Relaxed structures from a DFT study of interstitial vanadium inside the layer in free-standing monolayer 2H-WSe2

They can include metastable forms and reference structures, such as a clean host or a free molecule. Learned potentials proposed many of the starting structures, and made any amorphous part.

A slab (Se72VW36, charge +2, net moment 1 μB), relaxed in r2SCAN+rVV10:
109
Lattice="19.7951 0 0 -9.8975 17.143 0 0 0 19" pbc="T T F"
Se 0.001 2.102 7.705
Se -6.426 13.233 7.705
Se 6.427 13.233 7.705
Se 3.302 1.925 7.836
Se 6.606 1.908 7.837
Se 9.898 1.905 7.831
Se 13.191 1.908 7.837
Se 16.495 1.925 7.836
Se -1.668 4.815 7.832
Se 1.67 4.815 7.832
Se 4.958 4.765 7.829
Se 8.25 4.76 7.831
Se 11.547 4.76 7.831
Se 14.839 4.765 7.829
Se -3.291 7.623 7.824
Se 0.001 7.63 7.828
Se 3.292 7.623 7.824
Se 6.6 7.609 7.829
Se 9.898 7.61 7.837
Se 13.197 7.609 7.829
Se -4.911 10.431 7.832
Se 4.912 10.431 7.832
Se -1.639 10.469 7.828
Se 1.64 10.469 7.828
Se 8.231 10.463 7.836
Se 11.565 10.463 7.836
Se -3.242 13.322 7.832
Se 0 13.323 7.824
Se 3.243 13.322 7.832
Se -4.928 16.181 7.836
Se -1.641 16.195 7.829
Se 1.642 16.195 7.829
Se 4.93 16.18 7.836
Se 9.898 13.325 7.881
Se -8.24 16.194 7.881
Se 8.242 16.193 7.881
W 3.349 0.027 9.5
W 9.898 0.002 9.501
W 16.448 0.027 9.5
W 0.001 0.446 9.5
W -1.638 2.917 9.5
W 1.64 2.917 9.5
W 4.952 2.867 9.5
W 8.256 2.86 9.501
W 11.54 2.86 9.501
W 14.845 2.867 9.5
W 0.001 5.74 9.5
W 3.319 5.739 9.501
W 6.602 5.712 9.501
W 9.898 5.705 9.501
W 13.195 5.712 9.501
W 16.477 5.738 9.501
W 4.937 8.541 9.501
W 14.859 8.541 9.501
W -1.644 8.573 9.501
W 1.646 8.573 9.501
W 8.24 8.563 9.5
W 11.556 8.563 9.5
W -6.54 11.407 9.5
W -3.276 11.414 9.501
W 0.001 11.422 9.501
W 3.277 11.414 9.501
W 6.541 11.406 9.5
W 9.898 11.372 9.5
W -7.86 14.061 9.5
W 7.861 14.061 9.5
W -4.901 14.245 9.5
W 4.902 14.245 9.5
W -1.617 14.289 9.501
W 1.619 14.289 9.501
V 9.898 15.237 9.499
W -3.288 17.139 9.5
W 3.289 17.139 9.5
Se 9.898 13.325 11.118
Se -8.241 16.194 11.118
Se 8.242 16.193 11.118
Se 3.302 1.925 11.165
Se 6.606 1.908 11.164
Se 9.898 1.905 11.171
Se 13.191 1.907 11.164
Se 16.495 1.925 11.164
Se -1.668 4.815 11.169
Se 1.67 4.815 11.169
Se 4.958 4.765 11.172
Se 8.25 4.76 11.171
Se 11.547 4.76 11.171
Se 14.839 4.765 11.172
Se -3.291 7.623 11.177
Se 0.001 7.63 11.174
Se 3.292 7.623 11.177
Se 6.6 7.609 11.172
Se 9.898 7.61 11.164
Se 13.197 7.609 11.172
Se -4.911 10.431 11.169
Se 4.912 10.431 11.169
Se -1.639 10.469 11.174
Se 1.64 10.469 11.174
Se 8.231 10.463 11.165
Se 11.565 10.463 11.164
Se -3.242 13.322 11.169
Se 0.001 13.323 11.177
Se 3.243 13.322 11.169
Se -4.929 16.18 11.165
Se -1.641 16.195 11.172
Se 1.643 16.195 11.172
Se 4.93 16.18 11.164
Se 0.001 2.102 11.295
Se -6.426 13.234 11.295
Se 6.428 13.233 11.295

A slab (Se72VW36, charge +2, net moment 1 μB), relaxed in r2SCAN+rVV10:
109
Lattice="19.7951 0 0 -9.8975 17.143 0 0 0 19" pbc="T T F"
Se 0 2.101 7.705
Se -6.427 13.233 7.705
Se 6.427 13.233 7.705
Se 3.301 1.925 7.836
Se 6.605 1.907 7.837
Se 9.898 1.905 7.83
Se 13.19 1.907 7.836
Se 16.494 1.925 7.836
Se -1.669 4.815 7.832
Se 1.669 4.815 7.832
Se 4.957 4.765 7.829
Se 8.249 4.76 7.83
Se 11.546 4.76 7.83
Se 14.838 4.765 7.829
Se -3.291 7.622 7.824
Se 0 7.629 7.827
Se 3.292 7.622 7.824
Se 6.599 7.609 7.829
Se 9.898 7.61 7.836
Se 13.196 7.609 7.829
Se -4.912 10.431 7.832
Se 4.912 10.431 7.832
Se -1.639 10.469 7.827
Se 1.64 10.469 7.827
Se 8.231 10.463 7.836
Se 11.565 10.463 7.836
Se -3.242 13.322 7.832
Se 0 13.323 7.824
Se 3.243 13.322 7.832
Se -4.929 16.18 7.836
Se -1.642 16.194 7.829
Se 1.642 16.194 7.829
Se 4.93 16.18 7.836
Se 9.898 13.324 7.881
Se -8.241 16.193 7.882
Se 8.242 16.193 7.881
W 3.348 0.027 9.5
W 9.898 0.002 9.5
W 16.447 0.027 9.5
W 0 0.446 9.5
W -1.639 2.916 9.5
W 1.639 2.916 9.5
W 4.951 2.867 9.5
W 8.256 2.86 9.5
W 11.54 2.86 9.5
W 14.844 2.867 9.5
W 0 5.739 9.5
W 3.319 5.738 9.5
W 6.601 5.712 9.5
W 9.898 5.704 9.5
W 13.194 5.712 9.5
W 16.477 5.738 9.5
W 4.937 8.541 9.5
W 14.859 8.541 9.5
W -1.645 8.573 9.5
W 1.645 8.573 9.5
W 8.24 8.563 9.5
W 11.556 8.563 9.5
W -6.54 11.406 9.5
W -3.276 11.414 9.5
W 0 11.422 9.5
W 3.277 11.414 9.5
W 6.541 11.406 9.5
W 9.898 11.371 9.5
W -7.86 14.061 9.5
W 7.861 14.061 9.5
W -4.902 14.245 9.5
W 4.902 14.245 9.5
W -1.618 14.289 9.5
W 1.618 14.289 9.5
V 9.898 15.237 9.5
W -3.288 17.138 9.5
W 3.289 17.138 9.5
Se 9.898 13.325 11.118
Se -8.241 16.193 11.118
Se 8.242 16.193 11.118
Se 3.301 1.925 11.164
Se 6.605 1.907 11.164
Se 9.898 1.905 11.17
Se 13.19 1.907 11.164
Se 16.494 1.925 11.164
Se -1.669 4.814 11.168
Se 1.669 4.815 11.168
Se 4.957 4.765 11.171
Se 8.249 4.76 11.17
Se 11.546 4.76 11.17
Se 14.838 4.765 11.171
Se -3.291 7.622 11.177
Se 0 7.629 11.173
Se 3.292 7.622 11.176
Se 6.599 7.609 11.171
Se 9.898 7.61 11.164
Se 13.196 7.609 11.171
Se -4.912 10.431 11.168
Se 4.912 10.431 11.168
Se -1.639 10.469 11.173
Se 1.64 10.469 11.173
Se 8.231 10.463 11.164
Se 11.565 10.463 11.164
Se -3.242 13.322 11.168
Se 0 13.323 11.177
Se 3.243 13.322 11.168
Se -4.929 16.18 11.164
Se -1.642 16.195 11.171
Se 1.642 16.194 11.171
Se 4.93 16.18 11.164
Se 0 2.101 11.295
Se -6.427 13.233 11.295
Se 6.427 13.233 11.295

A slab (Se72VW36, charge +1), relaxed in r2SCAN+rVV10:
109
Lattice="19.7951 0 0 -9.8975 17.143 0 0 0 19" pbc="T T F"
Se 0.001 2.102 7.708
Se -6.426 13.233 7.708
Se 6.427 13.233 7.708
Se 3.305 1.925 7.838
Se 6.604 1.907 7.838
Se 9.898 1.908 7.832
Se 13.192 1.907 7.838
Se 16.492 1.925 7.838
Se -1.666 4.814 7.833
Se 1.668 4.814 7.833
Se 4.958 4.768 7.83
Se 8.252 4.759 7.832
Se 11.545 4.759 7.832
Se 14.839 4.768 7.83
Se -3.292 7.622 7.826
Se 0.001 7.631 7.829
Se 3.294 7.622 7.826
Se 6.597 7.607 7.83
Se 9.898 7.612 7.838
Se 13.199 7.607 7.83
Se -4.911 10.434 7.833
Se 4.913 10.434 7.833
Se -1.637 10.469 7.829
Se 1.639 10.469 7.829
Se 8.233 10.461 7.838
Se 11.564 10.461 7.838
Se -3.244 13.321 7.833
Se 0.001 13.326 7.826
Se 3.245 13.321 7.833
Se -4.927 16.183 7.837
Se -1.638 16.194 7.83
Se 1.64 16.194 7.83
Se 4.929 16.183 7.838
Se 9.898 13.325 7.882
Se -8.241 16.193 7.883
Se 8.243 16.193 7.882
W 3.347 0.026 9.5
W 9.898 0.006 9.5
W 16.45 0.026 9.5
W 0.001 0.444 9.5
W -1.641 2.916 9.5
W 1.643 2.916 9.5
W 4.953 2.871 9.5
W 8.254 2.859 9.5
W 11.543 2.859 9.5
W 14.844 2.871 9.5
W 0.001 5.742 9.5
W 3.316 5.736 9.5
W 6.605 5.71 9.5
W 9.898 5.708 9.5
W 13.192 5.71 9.5
W 16.48 5.736 9.5
W 4.938 8.545 9.5
W 14.859 8.545 9.5
W -1.646 8.572 9.5
W 1.648 8.572 9.5
W 8.238 8.561 9.5
W 11.559 8.561 9.5
W -6.542 11.404 9.5
W -3.274 11.414 9.5
W 0.001 11.425 9.5
W 3.275 11.414 9.5
W 6.544 11.404 9.5
W 9.898 11.374 9.5
W -7.861 14.062 9.5
W 7.863 14.062 9.5
W -4.9 14.249 9.5
W 4.901 14.249 9.5
W -1.621 14.288 9.5
W 1.622 14.288 9.5
V 9.899 15.237 9.5
W -3.284 17.138 9.5
W 3.286 17.138 9.5
Se 9.898 13.325 11.118
Se -8.241 16.193 11.117
Se 8.243 16.193 11.118
Se 3.305 1.925 11.162
Se 6.604 1.907 11.162
Se 9.898 1.908 11.169
Se 13.192 1.907 11.162
Se 16.492 1.925 11.162
Se -1.666 4.814 11.168
Se 1.668 4.814 11.168
Se 4.958 4.768 11.17
Se 8.252 4.759 11.169
Se 11.545 4.759 11.169
Se 14.839 4.768 11.17
Se -3.292 7.622 11.174
Se 0.001 7.631 11.172
Se 3.294 7.622 11.175
Se 6.598 7.607 11.17
Se 9.898 7.612 11.162
Se 13.199 7.607 11.17
Se -4.911 10.434 11.168
Se 4.913 10.434 11.168
Se -1.637 10.469 11.172
Se 1.639 10.469 11.172
Se 8.233 10.461 11.163
Se 11.564 10.461 11.162
Se -3.244 13.321 11.167
Se 0.001 13.326 11.175
Se 3.245 13.321 11.168
Se -4.927 16.183 11.163
Se -1.639 16.194 11.17
Se 1.64 16.194 11.17
Se 4.929 16.183 11.162
Se 0.001 2.102 11.292
Se -6.426 13.233 11.292
Se 6.427 13.233 11.292

A slab (Se72VW36, net moment 1 μB), relaxed in r2SCAN+rVV10:
109
Lattice="19.7951 0 0 -9.8975 17.143 0 0 0 19" pbc="T T F"
Se 0.001 2.115 7.706
Se -6.416 13.229 7.706
Se 6.418 13.229 7.707
Se 3.298 1.927 7.838
Se 6.599 1.905 7.841
Se 9.898 1.908 7.834
Se 13.198 1.905 7.841
Se 16.499 1.927 7.838
Se -1.665 4.822 7.833
Se 1.666 4.822 7.833
Se 4.956 4.769 7.832
Se 8.252 4.76 7.834
Se 11.545 4.76 7.834
Se 14.84 4.769 7.832
Se -3.291 7.624 7.825
Se 0.001 7.637 7.827
Se 3.292 7.624 7.825
Se 6.597 7.61 7.832
Se 9.898 7.619 7.841
Se 13.2 7.61 7.832
Se -4.904 10.433 7.833
Se 4.906 10.434 7.834
Se -1.634 10.468 7.827
Se 1.635 10.468 7.827
Se 8.229 10.468 7.838
Se 11.568 10.468 7.838
Se -3.239 13.317 7.834
Se 0.001 13.325 7.825
Se 3.24 13.317 7.833
Se -4.93 16.178 7.838
Se -1.64 16.193 7.832
Se 1.641 16.193 7.832
Se 4.932 16.177 7.838
Se 9.898 13.328 7.889
Se -8.242 16.194 7.889
Se 8.244 16.193 7.889
W 3.345 0.026 9.5
W 9.898 0.005 9.501
W 16.453 0.026 9.5
W 0.001 0.452 9.5
W -1.629 2.927 9.5
W 1.63 2.928 9.5
W 4.948 2.872 9.5
W 8.251 2.859 9.501
W 11.545 2.859 9.501
W 14.849 2.872 9.5
W -3.314 5.741 9.501
W 3.316 5.741 9.5
W 6.604 5.712 9.501
W 9.898 5.711 9.501
W 13.193 5.712 9.501
W 0.001 5.753 9.5
W -4.933 8.545 9.501
W 4.934 8.545 9.501
W -1.644 8.574 9.501
W 1.646 8.574 9.501
W 8.235 8.566 9.5
W 11.562 8.566 9.501
W -6.527 11.411 9.5
W -3.265 11.409 9.501
W 0.001 11.424 9.501
W 3.266 11.41 9.501
W 6.529 11.411 9.5
W 9.898 11.377 9.5
W -7.856 14.06 9.5
W 7.857 14.06 9.501
W -4.897 14.234 9.5
W 4.898 14.234 9.5
W -1.618 14.286 9.501
W 1.619 14.286 9.501
V 9.898 15.238 9.5
W -3.286 17.134 9.5
W 3.288 17.134 9.501
Se 9.898 13.327 11.112
Se -8.241 16.194 11.111
Se 8.244 16.194 11.111
Se 3.297 1.927 11.162
Se 6.599 1.905 11.16
Se 9.898 1.908 11.168
Se 13.198 1.905 11.16
Se 16.499 1.927 11.162
Se -1.665 4.821 11.167
Se 1.666 4.821 11.167
Se 4.956 4.769 11.169
Se 8.252 4.76 11.167
Se 11.545 4.76 11.168
Se 14.84 4.768 11.169
Se -3.291 7.624 11.176
Se 0.001 7.637 11.174
Se 3.292 7.624 11.176
Se 6.597 7.61 11.169
Se 9.898 7.619 11.16
Se 13.2 7.61 11.169
Se -4.904 10.433 11.168
Se 4.906 10.433 11.167
Se -1.634 10.468 11.174
Se 1.635 10.468 11.174
Se 8.229 10.468 11.162
Se 11.568 10.468 11.162
Se -3.239 13.317 11.167
Se 0.001 13.325 11.176
Se 3.24 13.317 11.168
Se -4.93 16.177 11.162
Se -1.64 16.193 11.169
Se 1.641 16.193 11.169
Se 4.932 16.178 11.162
Se 0.001 2.115 11.294
Se -6.416 13.229 11.294
Se 6.417 13.229 11.294

A slab (Se72VW36, charge +1), relaxed in HSE06:
109
Lattice="19.7233 0 0 -9.8616 17.0809 0 0 0 19" pbc="T T F"
Se 0.002 2.099 7.717
Se -6.396 13.18 7.718
Se 6.4 13.18 7.718
Se 3.295 1.917 7.841
Se 6.582 1.898 7.841
Se 9.863 1.899 7.834
Se 13.145 1.898 7.841
Se 16.432 1.918 7.84
Se 4.942 4.75 7.833
Se 8.223 4.739 7.835
Se 11.503 4.74 7.834
Se 14.786 4.75 7.833
Se -1.659 4.797 7.834
Se 1.664 4.797 7.835
Se -3.279 7.592 7.828
Se 0.002 7.602 7.831
Se 3.283 7.592 7.829
Se 6.574 7.577 7.834
Se 9.863 7.582 7.841
Se 13.153 7.577 7.833
Se -4.89 10.392 7.835
Se -1.629 10.428 7.831
Se 1.634 10.428 7.831
Se 4.894 10.392 7.835
Se 8.204 10.419 7.842
Se 11.524 10.419 7.841
Se -3.228 13.269 7.834
Se 0.002 13.274 7.828
Se 3.232 13.269 7.834
Se -4.907 16.122 7.841
Se -1.631 16.132 7.833
Se 1.634 16.132 7.833
Se 4.91 16.123 7.841
Se 9.864 13.276 7.891
Se -8.211 16.132 7.891
Se 8.215 16.131 7.89
W 3.339 0.025 9.5
W 9.863 0.003 9.5
W 16.389 0.026 9.5
W 0.001 0.436 9.5
W 8.225 2.846 9.5
W 11.502 2.846 9.5
W -1.638 2.908 9.5
W 1.642 2.908 9.5
W 4.936 2.859 9.5
W 14.791 2.859 9.499
W 0.002 5.72 9.5
W 3.305 5.714 9.5
W 6.582 5.687 9.5
W 9.864 5.685 9.5
W 13.145 5.687 9.5
W 16.422 5.714 9.499
W -1.638 8.539 9.5
W 1.643 8.539 9.5
W 4.921 8.512 9.5
W 8.208 8.527 9.501
W 11.519 8.527 9.5
W 14.807 8.511 9.5
W 9.864 11.327 9.501
W -6.514 11.355 9.5
W -3.259 11.369 9.5
W 0.002 11.38 9.5
W 3.263 11.369 9.5
W 6.52 11.355 9.5
W -7.836 14.011 9.501
W 7.839 14.012 9.501
W -4.875 14.195 9.5
W -1.613 14.233 9.5
W 1.617 14.233 9.5
W 4.879 14.195 9.5
V 9.863 15.18 9.501
W -3.271 17.072 9.5
W 3.274 17.073 9.5
Se 9.864 13.276 11.111
Se -8.211 16.133 11.11
Se 8.214 16.132 11.11
Se 3.295 1.917 11.159
Se 6.582 1.898 11.159
Se 9.863 1.899 11.165
Se 13.145 1.898 11.158
Se 16.432 1.918 11.159
Se 4.942 4.749 11.167
Se 8.224 4.739 11.165
Se 11.504 4.739 11.165
Se 14.786 4.749 11.166
Se -1.659 4.797 11.165
Se 1.663 4.797 11.165
Se -3.279 7.592 11.171
Se 0.002 7.602 11.168
Se 3.283 7.592 11.171
Se 6.574 7.577 11.167
Se 9.864 7.582 11.159
Se 13.154 7.577 11.166
Se -4.889 10.391 11.165
Se -1.629 10.428 11.168
Se 1.634 10.428 11.169
Se 4.894 10.392 11.165
Se 8.203 10.419 11.16
Se 11.525 10.418 11.159
Se -3.228 13.269 11.165
Se 0.002 13.274 11.171
Se 3.232 13.27 11.165
Se -4.906 16.122 11.159
Se -1.631 16.132 11.166
Se 1.634 16.132 11.166
Se 4.91 16.122 11.158
Se 0.002 2.099 11.283
Se -6.395 13.18 11.283
Se 6.399 13.18 11.283

A slab (Se72VW36, net moment 1 μB), relaxed in HSE06:
109
Lattice="19.7233 0 0 -9.8616 17.0809 0 0 0 19" pbc="T T F"
Se 0 2.118 7.717
Se -6.384 13.175 7.717
Se 6.384 13.175 7.717
Se 3.286 1.922 7.842
Se 6.575 1.898 7.844
Se 9.862 1.901 7.837
Se 13.149 1.898 7.844
Se 16.438 1.922 7.842
Se 8.221 4.743 7.837
Se 11.502 4.743 7.837
Se -1.659 4.808 7.835
Se 1.66 4.809 7.835
Se 4.938 4.752 7.835
Se 14.786 4.752 7.835
Se -3.279 7.596 7.828
Se 0 7.61 7.83
Se 3.279 7.596 7.828
Se 6.571 7.581 7.835
Se 9.862 7.591 7.844
Se 13.152 7.581 7.835
Se -4.883 10.392 7.835
Se -1.627 10.429 7.83
Se 1.628 10.429 7.83
Se 4.884 10.392 7.835
Se 8.197 10.427 7.842
Se 11.527 10.427 7.842
Se -3.224 13.267 7.835
Se 0 13.276 7.828
Se 3.224 13.267 7.835
Se -4.91 16.119 7.842
Se -1.633 16.134 7.835
Se 1.634 16.134 7.835
Se 4.911 16.118 7.842
Se 9.862 13.275 7.898
Se -8.209 16.137 7.898
Se 8.209 16.137 7.898
W 3.335 0.027 9.5
W 9.862 0.005 9.5
W 16.389 0.027 9.5
W 0 0.449 9.5
W 8.221 2.848 9.5
W 11.503 2.848 9.5
W -1.628 2.926 9.5
W 1.628 2.926 9.5
W 4.93 2.863 9.5
W 14.794 2.863 9.5
W -3.302 5.721 9.5
W 0 5.734 9.5
W 3.303 5.721 9.5
W 6.579 5.691 9.5
W 9.862 5.69 9.5
W 13.145 5.691 9.5
W -4.914 8.513 9.5
W -1.639 8.543 9.5
W 1.639 8.543 9.5
W 4.915 8.513 9.5
W 8.203 8.533 9.5
W 11.52 8.533 9.5
W 9.862 11.333 9.5
W -6.498 11.361 9.5
W -3.252 11.367 9.5
W 0 11.382 9.5
W 3.252 11.367 9.5
W 6.498 11.361 9.5
W -7.829 14.009 9.5
W 7.83 14.01 9.5
W -4.87 14.181 9.5
W -1.612 14.233 9.5
W 1.612 14.233 9.5
W 4.87 14.181 9.5
V 9.862 15.183 9.5
W -3.273 17.071 9.5
W 3.274 17.071 9.5
Se 9.862 13.274 11.102
Se -8.208 16.137 11.102
Se 8.209 16.137 11.102
Se 3.286 1.922 11.158
Se 6.575 1.898 11.156
Se 9.862 1.901 11.163
Se 13.149 1.898 11.156
Se 16.438 1.922 11.158
Se 8.221 4.743 11.163
Se 11.502 4.743 11.163
Se -1.659 4.809 11.165
Se 1.66 4.809 11.165
Se 4.938 4.752 11.165
Se 14.786 4.752 11.165
Se -3.279 7.596 11.172
Se 0 7.61 11.17
Se 3.279 7.596 11.172
Se 6.571 7.581 11.165
Se 9.862 7.591 11.156
Se 13.152 7.581 11.165
Se -4.883 10.392 11.165
Se -1.627 10.429 11.17
Se 1.628 10.429 11.17
Se 4.884 10.392 11.165
Se 8.197 10.427 11.158
Se 11.527 10.427 11.158
Se -3.224 13.267 11.165
Se 0 13.276 11.172
Se 3.224 13.267 11.165
Se -4.91 16.119 11.158
Se -1.633 16.134 11.165
Se 1.634 16.134 11.165
Se 4.911 16.118 11.158
Se 0 2.118 11.283
Se -6.384 13.175 11.283
Se 6.384 13.175 11.283

A slab (Se72VW36, charge -1), relaxed in r2SCAN+rVV10:
109
Lattice="19.7951 0 0 -9.8975 17.143 0 0 0 19" pbc="T T F"
Se -0.003 2.119 7.7
Se -6.412 13.227 7.703
Se 6.411 13.229 7.701
Se 3.294 1.926 7.834
Se 6.593 1.904 7.844
Se 9.897 1.91 7.836
Se 13.2 1.904 7.844
Se 16.5 1.926 7.836
Se -1.663 4.823 7.837
Se 1.663 4.821 7.84
Se 4.954 4.77 7.834
Se 8.251 4.761 7.835
Se 11.542 4.761 7.836
Se 14.84 4.769 7.835
Se -3.29 7.625 7.825
Se 0 7.642 7.825
Se 3.288 7.626 7.823
Se 6.595 7.612 7.835
Se 9.896 7.625 7.845
Se 13.199 7.613 7.835
Se -4.903 10.434 7.838
Se 4.904 10.435 7.84
Se -1.631 10.466 7.825
Se 1.631 10.466 7.826
Se 8.228 10.471 7.836
Se 11.567 10.472 7.837
Se -3.238 13.314 7.837
Se 0 13.324 7.827
Se 3.238 13.315 7.837
Se -4.935 16.175 7.837
Se -1.642 16.193 7.835
Se 1.641 16.193 7.835
Se 4.933 16.176 7.837
Se 9.898 13.338 7.892
Se -8.251 16.189 7.892
Se 8.248 16.19 7.892
W 3.342 0.028 9.5
W 9.897 0.007 9.502
W 16.451 0.027 9.5
W -0.001 0.46 9.499
W -1.623 2.926 9.501
W 1.621 2.92 9.5
W 4.941 2.874 9.501
W 8.249 2.86 9.502
W 11.544 2.86 9.502
W 14.851 2.874 9.502
W -3.315 5.745 9.502
W 3.315 5.748 9.502
W 6.604 5.711 9.502
W 9.896 5.713 9.502
W 13.19 5.712 9.502
W -0.001 5.763 9.501
W -4.929 8.543 9.502
W 4.927 8.541 9.502
W -1.644 8.576 9.502
W 1.643 8.576 9.502
W 8.23 8.571 9.502
W 11.562 8.571 9.502
W -6.526 11.418 9.501
W -3.257 11.405 9.502
W -0.001 11.421 9.502
W 3.257 11.406 9.502
W 6.529 11.422 9.501
W 9.897 11.379 9.501
W -7.85 14.058 9.5
W 7.849 14.057 9.5
W -4.901 14.227 9.501
W 4.9 14.228 9.501
W -1.616 14.284 9.502
W 1.616 14.285 9.502
V 9.896 15.239 9.497
W -3.291 17.131 9.501
W 3.288 17.132 9.502
Se 9.898 13.34 11.106
Se -8.252 16.189 11.106
Se 8.25 16.189 11.106
Se 3.293 1.925 11.167
Se 6.592 1.904 11.159
Se 9.896 1.91 11.169
Se 13.2 1.904 11.16
Se 16.501 1.926 11.166
Se -1.663 4.822 11.165
Se 1.663 4.82 11.162
Se 4.953 4.769 11.169
Se 8.251 4.761 11.17
Se 11.543 4.761 11.169
Se 14.84 4.769 11.169
Se -3.29 7.624 11.178
Se 0 7.641 11.178
Se 3.288 7.625 11.181
Se 6.595 7.613 11.169
Se 9.896 7.625 11.159
Se 13.199 7.613 11.169
Se -4.904 10.434 11.166
Se 4.905 10.435 11.164
Se -1.631 10.466 11.179
Se 1.631 10.466 11.179
Se 8.228 10.472 11.167
Se 11.567 10.473 11.166
Se -3.239 13.315 11.167
Se 0 13.324 11.178
Se 3.239 13.315 11.167
Se -4.936 16.175 11.164
Se -1.643 16.193 11.169
Se 1.641 16.193 11.169
Se 4.935 16.176 11.165
Se -0.003 2.118 11.3
Se -6.413 13.228 11.298
Se 6.412 13.23 11.3

A slab (Se72VW36, charge -1, net moment 2 μB), relaxed in r2SCAN+rVV10:
109
Lattice="19.7951 0 0 -9.8975 17.143 0 0 0 19" pbc="T T F"
Se 0.001 2.122 7.689
Se -6.422 13.23 7.702
Se 6.422 13.229 7.701
Se 3.295 1.936 7.839
Se 6.596 1.904 7.838
Se 9.898 1.909 7.838
Se 13.201 1.904 7.838
Se 16.502 1.936 7.838
Se -1.667 4.826 7.841
Se 1.668 4.826 7.84
Se 4.957 4.771 7.834
Se 8.251 4.761 7.836
Se 11.545 4.761 7.836
Se 14.84 4.771 7.834
Se -3.291 7.632 7.821
Se 0 7.643 7.827
Se 3.292 7.632 7.821
Se 6.598 7.612 7.832
Se 9.898 7.619 7.839
Se 13.199 7.613 7.832
Se -4.906 10.436 7.835
Se 4.907 10.435 7.836
Se -1.634 10.472 7.828
Se 1.635 10.472 7.828
Se 8.229 10.468 7.842
Se 11.567 10.469 7.842
Se -3.24 13.318 7.832
Se 0 13.328 7.825
Se 3.24 13.318 7.832
Se -4.936 16.173 7.845
Se -1.643 16.194 7.834
Se 1.644 16.194 7.835
Se 4.938 16.172 7.845
Se 9.898 13.334 7.889
Se -8.244 16.197 7.891
Se 8.245 16.198 7.892
W 3.342 0.037 9.5
W 9.898 0.002 9.5
W 16.453 0.04 9.5
W 0.002 0.479 9.5
W -1.614 2.923 9.5
W 1.616 2.924 9.5
W 4.953 2.873 9.5
W 8.244 2.858 9.5
W 11.553 2.857 9.5
W 14.845 2.873 9.5
W 6.604 5.716 9.5
W 9.898 5.715 9.5
W 13.193 5.717 9.5
W -3.32 5.757 9.5
W 0.001 5.763 9.5
W 3.322 5.757 9.5
W -4.933 8.545 9.5
W 4.933 8.543 9.5
W -1.647 8.578 9.5
W 1.648 8.578 9.5
W 8.237 8.561 9.5
W 11.559 8.562 9.5
W -6.528 11.42 9.5
W -3.264 11.414 9.5
W 0 11.429 9.5
W 3.264 11.414 9.5
W 6.53 11.421 9.5
W 9.898 11.385 9.5
W -7.859 14.056 9.5
W 7.859 14.054 9.5
W -4.904 14.216 9.5
W 4.906 14.214 9.5
W -1.62 14.284 9.5
W 1.62 14.284 9.5
V 9.897 15.251 9.5
W -3.289 17.14 9.5
W 3.29 17.14 9.5
Se 9.898 13.334 11.112
Se -8.244 16.197 11.109
Se 8.245 16.197 11.108
Se 3.295 1.936 11.161
Se 6.596 1.904 11.162
Se 9.898 1.909 11.162
Se 13.201 1.904 11.162
Se 16.502 1.936 11.162
Se -1.667 4.826 11.159
Se 1.668 4.826 11.159
Se 4.957 4.771 11.166
Se 8.251 4.761 11.164
Se 11.545 4.761 11.164
Se 14.84 4.771 11.166
Se -3.291 7.632 11.178
Se 0 7.643 11.173
Se 3.292 7.632 11.179
Se 6.598 7.612 11.168
Se 9.898 7.619 11.161
Se 13.199 7.613 11.168
Se -4.906 10.436 11.165
Se 4.907 10.435 11.164
Se -1.634 10.472 11.172
Se 1.635 10.472 11.172
Se 8.229 10.468 11.158
Se 11.567 10.469 11.158
Se -3.24 13.318 11.168
Se 0 13.328 11.175
Se 3.24 13.318 11.168
Se -4.936 16.173 11.155
Se -1.643 16.194 11.166
Se 1.644 16.194 11.166
Se 4.938 16.172 11.155
Se 0.001 2.122 11.311
Se -6.422 13.23 11.298
Se 6.422 13.229 11.299
